Relaxed structures from a DFT study of Cd on Cu's site at the coherent twin boundary on (111) in Cu (Fm-3m)

They can include metastable forms and reference structures, such as a clean host or a free molecule. Learned potentials proposed many of the starting structures, and made any amorphous part.

A guest at one site (CdCu191), relaxed in r2SCAN:
192
Lattice="7.5852 -4.3793 0 0 8.7586 0 0 0 33.0426" pbc="T T T"
Cu 5.066 -2.925 2.069
Cu 1.302 -0.752 2.137
Cu 3.806 -0.74 2.076
Cu 6.323 -0.713 2.076
Cu 0 1.504 2.137
Cu 2.519 1.454 2.069
Cu 5.041 1.453 2.076
Cu 3.779 3.639 2.076
Cu 6.283 3.627 2.137
Cu 1.262 3.666 2.076
Cu 0 5.85 2.069
Cu 2.544 5.832 2.076
Cu 5.065 -1.462 4.139
Cu 3.787 0.724 4.139
Cu 6.319 0.738 4.139
Cu 2.52 2.917 4.139
Cu 1.266 5.117 4.139
Cu 3.799 5.103 4.139
Cu 6.32 -3.649 4.161
Cu 2.544 -1.469 4.159
Cu 1.265 0.73 4.161
Cu 0 2.937 4.159
Cu 5.041 2.911 4.159
Cu 0 7.298 4.161
Cu 3.799 -2.193 6.206
Cu 6.322 -2.188 6.211
Cu 0 0 6.217
Cu 2.529 -0.002 6.211
Cu 5.057 0 6.2
Cu 1.263 2.192 6.211
Cu 3.786 2.186 6.206
Cu 6.319 2.19 6.211
Cu 0 4.387 6.206
Cu 2.528 4.379 6.2
Cu 5.056 4.377 6.211
Cu 1.267 6.569 6.211
Cu 5.058 -2.92 8.274
Cu 1.265 -0.73 8.276
Cu 3.794 -0.731 8.271
Cu 6.321 -0.728 8.271
Cu 0 1.461 8.276
Cu 2.527 1.459 8.274
Cu 5.055 1.459 8.271
Cu 3.791 3.648 8.271
Cu 6.32 3.649 8.276
Cu 1.264 3.651 8.271
Cu 0 5.84 8.274
Cu 2.53 5.838 8.271
Cu 3.792 -2.19 10.337
Cu 6.321 -2.189 10.338
Cu 0 0 10.339
Cu 2.529 0 10.338
Cu 5.057 0 10.336
Cu 1.264 2.19 10.338
Cu 3.793 2.19 10.337
Cu 6.32 2.189 10.338
Cu 0 4.379 10.337
Cu 2.528 4.379 10.336
Cu 5.056 4.379 10.338
Cu 1.265 6.568 10.338
Cu 6.321 -3.649 12.396
Cu 2.528 -1.46 12.396
Cu 5.056 -1.46 12.396
Cu 1.264 0.73 12.396
Cu 3.793 0.73 12.396
Cu 6.321 0.73 12.396
Cu 0 2.919 12.396
Cu 2.529 2.92 12.396
Cu 5.057 2.92 12.396
Cu 1.264 5.109 12.396
Cu 3.792 5.109 12.396
Cu 0 7.298 12.396
Cu 5.057 -2.919 14.456
Cu 1.264 -0.73 14.456
Cu 3.792 -0.73 14.456
Cu 6.321 -0.73 14.456
Cu 0 1.46 14.456
Cu 2.529 1.46 14.456
Cu 5.057 1.46 14.456
Cu 1.264 3.649 14.456
Cu 3.793 3.65 14.456
Cu 6.321 3.649 14.456
Cu 0 5.839 14.456
Cu 2.528 5.839 14.456
Cu 3.793 -2.19 16.516
Cu 6.321 -2.19 16.516
Cu 0 0 16.516
Cu 2.528 0 16.516
Cu 5.057 0 16.516
Cu 1.264 2.189 16.516
Cu 3.793 2.19 16.516
Cu 6.321 2.19 16.516
Cu 0 4.379 16.516
Cu 2.528 4.379 16.516
Cu 5.057 4.379 16.516
Cu 1.264 6.569 16.516
Cu 6.321 -3.649 18.576
Cu 2.529 -1.46 18.575
Cu 5.057 -1.46 18.575
Cu 1.264 0.73 18.576
Cu 3.792 0.73 18.575
Cu 6.321 0.73 18.575
Cu 0 2.92 18.575
Cu 2.528 2.919 18.575
Cu 5.057 2.919 18.575
Cu 1.264 5.109 18.575
Cu 3.793 5.109 18.575
Cu 0 7.299 18.576
Cu 5.057 -2.92 20.635
Cu 1.264 -0.73 20.635
Cu 3.793 -0.73 20.635
Cu 6.321 -0.73 20.635
Cu 0 1.46 20.635
Cu 2.528 1.46 20.635
Cu 5.056 1.46 20.635
Cu 1.264 3.65 20.635
Cu 3.792 3.649 20.635
Cu 6.321 3.649 20.635
Cu 0 5.839 20.635
Cu 2.529 5.839 20.635
Cu 3.793 -2.19 22.695
Cu 6.32 -2.189 22.694
Cu 0 0 22.692
Cu 2.529 0 22.694
Cu 5.057 0 22.695
Cu 1.265 2.19 22.694
Cu 3.792 2.19 22.695
Cu 6.321 2.189 22.694
Cu 0 4.379 22.695
Cu 2.528 4.379 22.695
Cu 5.056 4.379 22.694
Cu 1.264 6.568 22.694
Cu 6.32 -3.649 24.756
Cu 2.527 -1.459 24.757
Cu 5.055 -1.459 24.761
Cu 1.265 0.73 24.756
Cu 3.794 0.731 24.761
Cu 6.321 0.728 24.761
Cu 0 2.918 24.757
Cu 2.53 2.92 24.761
Cu 5.058 2.92 24.757
Cu 1.264 5.107 24.761
Cu 3.791 5.11 24.761
Cu 0 7.298 24.756
Cu 3.786 -2.186 26.825
Cu 6.319 -2.19 26.82
Cu 0 0 26.815
Cu 2.529 0.002 26.82
Cu 5.057 0 26.831
Cu 1.267 2.189 26.82
Cu 3.799 2.193 26.825
Cu 6.322 2.188 26.82
Cu 0 4.372 26.825
Cu 2.528 4.379 26.831
Cu 5.056 4.382 26.82
Cu 1.263 6.567 26.82
Cu 5.041 -2.911 28.872
Cu 1.265 -0.73 28.87
Cu 3.787 -0.724 28.893
Cu 6.319 -0.738 28.893
Cu 0 1.461 28.87
Cu 2.544 1.469 28.872
Cu 5.065 1.462 28.893
Cu 1.266 3.641 28.893
Cu 6.32 3.649 28.87
Cu 3.799 3.655 28.893
Cu 0 5.821 28.872
Cu 2.52 5.841 28.893
Cu 6.283 -3.627 30.895
Cu 1.302 0.752 30.895
Cu 0 7.255 30.895
Cu 2.519 -1.454 30.962
Cu 5.041 -1.453 30.956
Cu 3.806 0.74 30.956
Cu 6.323 0.713 30.956
Cu 0 2.909 30.962
Cu 2.544 2.926 30.956
Cu 5.066 2.925 30.962
Cu 1.262 5.092 30.956
Cu 3.779 5.119 30.956
Cu 3.793 -2.19 33.037
Cu 6.286 -2.129 33.037
Cd 0 0 33.037
Cu 2.598 0 33.037
Cu 5.057 0 33.037
Cu 6.286 2.129 33.037
Cu 1.299 2.25 33.037
Cu 3.793 2.19 33.037
Cu 0 4.379 33.037
Cu 2.528 4.379 33.037
Cu 4.987 4.379 33.037
Cu 1.299 6.509 33.037
